Relaxed point defects in ScZrAgGa (F-43m)

Each is one defect in a periodic cell, named by the atoms that it adds and removes. Nearby atoms may have rearranged, and its site needn't be the most stable one. Unless it was free, the lattice is the bulk crystal's, which may come from another functional.

One Ga vacancy (Ag12Ga11Sc12Zr12, net moment 15.1 μB), relaxed in r2SCAN:
47
Lattice="6.7801 0 6.7801 -3.3901 -10.1702 0 3.3901 0 -10.1702" pbc="T T T"
Sc 1.7 -8.457 -8.449
Zr 1.785 -5.131 -8.405
Ag 3.408 -3.331 -6.77
Ga 3.409 -0.051 -6.761
Ag 6.76 -0.049 -6.781
Zr 1.751 -8.385 -5.166
Zr 5.022 -5.16 -5.169
Sc 5.071 -8.459 -5.096
Sc 1.702 -5.104 -5.076
Zr 1.674 -1.711 -5.083
Sc 5.104 -1.714 -5.049
Ag 0.055 -10.117 -3.463
Ga 3.373 -10.147 -3.398
Ga -0.032 -6.792 -3.359
Ga 6.785 -6.754 -3.383
Ag 6.785 -3.477 -3.39
Ga 3.407 -3.399 -3.4
Ag 3.405 -6.799 -3.327
Zr -1.709 -8.516 -1.671
Sc 1.684 -8.478 -1.696
Zr 5.12 -8.515 -1.7
Zr 1.693 -5.072 -1.687
Sc 5.085 -5.075 -1.728
Sc 1.725 -1.681 -1.735
Zr 5.1 -1.68 -1.701
Sc 8.42 -1.71 -1.677
Ag -0.03 -6.779 -0.056
Ga 0.018 -10.167 0.015
Ga 3.42 -6.804 -0.032
Ag 6.722 -6.72 -0.031
Ga -0.016 -3.376 -0.006
Ag 3.421 -3.374 -0.021
Ga 6.761 -3.425 -0.005
Ag 0.006 -0.06 0.017
Ag 3.332 -10.084 0.061
Sc 5.111 -8.485 1.674
Sc 1.703 -5.098 1.69
Zr 5.064 -5.083 1.708
Zr 1.702 -1.713 1.675
Sc 5.099 -1.682 1.691
Zr 1.611 -8.384 1.766
Ga 3.386 -10.149 3.363
Ag 3.456 -6.822 3.4
Ga 3.392 -3.365 3.404
Ag 6.751 -3.392 3.413
Sc 5.059 -5.073 5.097
Zr 5.084 -1.674 5.097
